Relaxed surfaces of ZnO (P63mc)

Miller indices refer to the conventional cell with roughly a = 3.2 Å, c = 10.5 Å. A slab's termination, or an adsorbate's site, needn't be the most stable one. Unless it was free, the lattice is the bulk crystal's, which may come from another functional.

A (10-10) slab (12 O and 12 Zn atoms), relaxed in r2SCAN:
24
Lattice="3.2265 0 0 0 10.4711 0 0 0 21.3913" pbc="T T F"
O 0 9.808 6.891
Zn 0 8.046 7.336
Zn 1.613 0.168 7.514
O 1.613 7.097 7.837
O 1.613 2.009 7.967
Zn 1.613 5.276 8.387
Zn 0 2.531 8.759
O 0 4.541 8.999
O 1.613 9.766 9.602
Zn 1.613 7.861 9.855
Zn 0 10.448 10.409
O 0 7.146 10.646
O 0 1.91 10.746
Zn 0 5.212 10.983
Zn 1.613 2.625 11.536
O 1.613 4.53 11.789
O 0 9.776 12.392
Zn 0 7.767 12.632
Zn 1.613 0.041 13.004
O 1.613 7.244 13.425
O 1.613 1.861 13.554
Zn 1.613 5.404 13.877
Zn 0 2.81 14.056
O 0 4.572 14.501

A (10-10) slab with OH added as an adsorbate (1 H, 25 O and 24 Zn atoms), relaxed in r2SCAN with the first 28 atoms held:
50
Lattice="6.453 0 0 0 10.4711 0 0 0 21.3913" pbc="T T F"
O 0 9.808 5.641
O 3.227 9.808 5.641
Zn 0 8.046 6.086
Zn 3.227 8.046 6.086
Zn 1.613 0.168 6.264
Zn 4.84 0.168 6.264
O 1.613 7.097 6.587
O 4.84 7.097 6.587
O 1.613 2.009 6.717
O 4.84 2.009 6.717
Zn 1.613 5.276 7.137
Zn 4.84 5.276 7.137
Zn 0 2.531 7.509
Zn 3.227 2.531 7.509
O 0 4.541 7.749
O 3.227 4.541 7.749
O 1.613 9.766 8.352
O 4.84 9.766 8.352
Zn 1.613 7.861 8.605
Zn 4.84 7.861 8.605
Zn 0 10.448 9.159
Zn 3.227 10.448 9.159
O 0 7.146 9.396
O 3.227 7.146 9.396
O 0 1.91 9.496
O 3.227 1.91 9.496
Zn 0 5.212 9.733
Zn 3.227 5.212 9.733
Zn 1.606 2.589 10.319
Zn 4.847 2.589 10.32
O 1.614 4.529 10.511
O 4.839 4.528 10.512
O 6.451 9.721 11.019
O 3.221 9.77 11.337
Zn 0 7.795 11.355
Zn 3.226 7.792 11.432
Zn 4.932 10.416 12.039
O 1.592 7.114 12.135
O 4.86 7.115 12.133
Zn 1.515 10.413 12.062
O 1.677 1.893 12.185
O 4.784 1.888 12.191
Zn 1.558 5.265 12.557
Zn 4.898 5.266 12.557
Zn 3.23 2.803 12.758
Zn 0.005 2.446 13.018
O 0 4.335 13.19
O 3.228 4.573 13.219
O 0.016 0.255 13.519
H 0.024 10.323 14.392

A (10-10) slab (24 O and 24 Zn atoms), relaxed in r2SCAN with the first 28 atoms held:
48
Lattice="6.453 0 0 0 10.4711 0 0 0 21.3913" pbc="T T F"
O 0 9.808 5.641
O 3.227 9.808 5.641
Zn 0 8.046 6.086
Zn 3.227 8.046 6.086
Zn 1.613 0.168 6.264
Zn 4.84 0.168 6.264
O 1.613 7.097 6.587
O 4.84 7.097 6.587
O 1.613 2.009 6.717
O 4.84 2.009 6.717
Zn 1.613 5.276 7.137
Zn 4.84 5.276 7.137
Zn 0 2.531 7.509
Zn 3.227 2.531 7.509
O 0 4.541 7.749
O 3.227 4.541 7.749
O 1.613 9.766 8.352
O 4.84 9.766 8.352
Zn 1.613 7.861 8.605
Zn 4.84 7.861 8.605
Zn 0 10.448 9.159
Zn 3.227 10.448 9.159
O 0 7.146 9.396
O 3.227 7.146 9.396
O 0 1.91 9.496
O 3.227 1.91 9.496
Zn 0 5.212 9.733
Zn 3.227 5.212 9.733
Zn 1.613 2.623 10.289
Zn 4.84 2.623 10.289
O 1.613 4.529 10.539
O 4.84 4.529 10.539
O 0 9.777 11.141
O 3.227 9.778 11.142
Zn 0 7.768 11.383
Zn 3.227 7.768 11.383
Zn 1.613 0.044 11.752
Zn 4.84 0.044 11.752
O 1.614 7.242 12.167
O 4.84 7.241 12.167
O 1.613 1.863 12.304
O 4.84 1.863 12.304
Zn 1.613 5.405 12.628
Zn 4.84 5.405 12.628
Zn 0 2.814 12.804
Zn 3.227 2.813 12.803
O 0 4.575 13.248
O 3.227 4.574 13.248

A (10-10) slab with OH added as an adsorbate (1 H, 25 O and 24 Zn atoms, net moment 1 μB), relaxed in HSE06+D4 with the first 28 atoms held:
50
Lattice="6.453 0 0 0 10.4711 0 0 0 21.3913" pbc="T T F"
O 0 9.808 5.641
O 3.227 9.808 5.641
Zn 0 8.046 6.086
Zn 3.227 8.046 6.086
Zn 1.613 0.168 6.264
Zn 4.84 0.168 6.264
O 1.613 7.097 6.587
O 4.84 7.097 6.587
O 1.613 2.009 6.717
O 4.84 2.009 6.717
Zn 1.613 5.276 7.137
Zn 4.84 5.276 7.137
Zn 0 2.531 7.509
Zn 3.227 2.531 7.509
O 0 4.541 7.749
O 3.227 4.541 7.749
O 1.613 9.766 8.352
O 4.84 9.766 8.352
Zn 1.613 7.861 8.605
Zn 4.84 7.861 8.605
Zn 0 10.448 9.159
Zn 3.227 10.448 9.159
O 0 7.146 9.396
O 3.227 7.146 9.396
O 0 1.91 9.496
O 3.227 1.91 9.496
Zn 0 5.212 9.733
Zn 3.227 5.212 9.733
Zn 1.607 2.588 10.303
Zn 4.847 2.59 10.305
O 4.838 4.537 10.511
O 1.612 4.567 10.547
O 0.014 9.717 11.035
Zn 3.333 7.814 11.347
Zn 6.36 7.813 11.29
O 3.217 9.75 11.386
O 1.605 6.99 11.984
Zn 1.518 10.455 12.05
Zn 4.943 10.415 12.057
O 1.67 1.911 12.182
O 4.793 1.866 12.176
O 4.868 7.114 12.181
Zn 1.551 5.04 12.605
Zn 4.88 5.23 12.579
Zn 3.255 2.754 12.799
Zn 6.443 2.421 13.046
O 6.412 4.297 13.266
O 3.235 4.525 13.279
O 0.023 0.232 13.552
H 0.025 10.303 14.422

A (10-10) slab with OH added as an adsorbate (1 H, 25 O and 24 Zn atoms, net moment 1 μB), relaxed in HSE06+D4 with the first 28 atoms held:
50
Lattice="6.453 0 0 0 10.4711 0 0 0 21.3913" pbc="T T F"
O 0 9.808 5.641
O 3.227 9.808 5.641
Zn 0 8.046 6.086
Zn 3.227 8.046 6.086
Zn 1.613 0.168 6.264
Zn 4.84 0.168 6.264
O 1.613 7.097 6.587
O 4.84 7.097 6.587
O 1.613 2.009 6.717
O 4.84 2.009 6.717
Zn 1.613 5.276 7.137
Zn 4.84 5.276 7.137
Zn 0 2.531 7.509
Zn 3.227 2.531 7.509
O 0 4.541 7.749
O 3.227 4.541 7.749
O 1.613 9.766 8.352
O 4.84 9.766 8.352
Zn 1.613 7.861 8.605
Zn 4.84 7.861 8.605
Zn 0 10.448 9.159
Zn 3.227 10.448 9.159
O 0 7.146 9.396
O 3.227 7.146 9.396
O 0 1.91 9.496
O 3.227 1.91 9.496
Zn 0 5.212 9.733
Zn 3.227 5.212 9.733
Zn 1.618 2.573 10.31
Zn 4.834 2.577 10.311
O 4.841 4.529 10.514
O 1.614 4.556 10.546
O 3.213 9.725 11.002
Zn 3.325 7.832 11.283
Zn 6.351 7.85 11.331
O 0.007 9.781 11.399
O 1.619 7.021 11.972
Zn 1.729 10.421 12.089
Zn 4.716 10.383 12.109
O 1.583 1.897 12.216
O 4.867 1.857 12.21
O 4.824 7.143 12.171
Zn 1.649 5.083 12.59
Zn 4.817 5.267 12.568
Zn 6.43 2.733 12.807
Zn 3.241 2.547 12.961
O 3.259 4.39 13.263
O 6.439 4.513 13.263
O 3.211 0.009 13.536
H 3.216 9.975 14.349

A (10-10) slab (24 O and 24 Zn atoms), relaxed in HSE06+D4 with the first 28 atoms held:
48
Lattice="6.453 0 0 0 10.4711 0 0 0 21.3913" pbc="T T F"
O 0 9.808 5.641
O 3.227 9.808 5.641
Zn 0 8.046 6.086
Zn 3.227 8.046 6.086
Zn 1.613 0.168 6.264
Zn 4.84 0.168 6.264
O 1.613 7.097 6.587
O 4.84 7.097 6.587
O 1.613 2.009 6.717
O 4.84 2.009 6.717
Zn 1.613 5.276 7.137
Zn 4.84 5.276 7.137
Zn 0 2.531 7.509
Zn 3.227 2.531 7.509
O 0 4.541 7.749
O 3.227 4.541 7.749
O 1.613 9.766 8.352
O 4.84 9.766 8.352
Zn 1.613 7.861 8.605
Zn 4.84 7.861 8.605
Zn 0 10.448 9.159
Zn 3.227 10.448 9.159
O 0 7.146 9.396
O 3.227 7.146 9.396
O 0 1.91 9.496
O 3.227 1.91 9.496
Zn 0 5.212 9.733
Zn 3.227 5.212 9.733
Zn 1.613 2.631 10.269
Zn 4.84 2.631 10.269
O 1.613 4.53 10.526
O 4.84 4.53 10.526
O 0 9.785 11.139
O 3.227 9.785 11.139
Zn 0 7.773 11.376
Zn 3.227 7.773 11.376
Zn 1.613 0.041 11.753
Zn 4.84 0.041 11.753
O 1.613 7.243 12.159
O 4.84 7.243 12.159
O 1.613 1.864 12.285
O 4.84 1.864 12.285
Zn 1.613 5.406 12.625
Zn 4.84 5.406 12.625
Zn 0 2.805 12.797
Zn 3.227 2.805 12.797
O 0 4.566 13.233
O 3.227 4.566 13.233
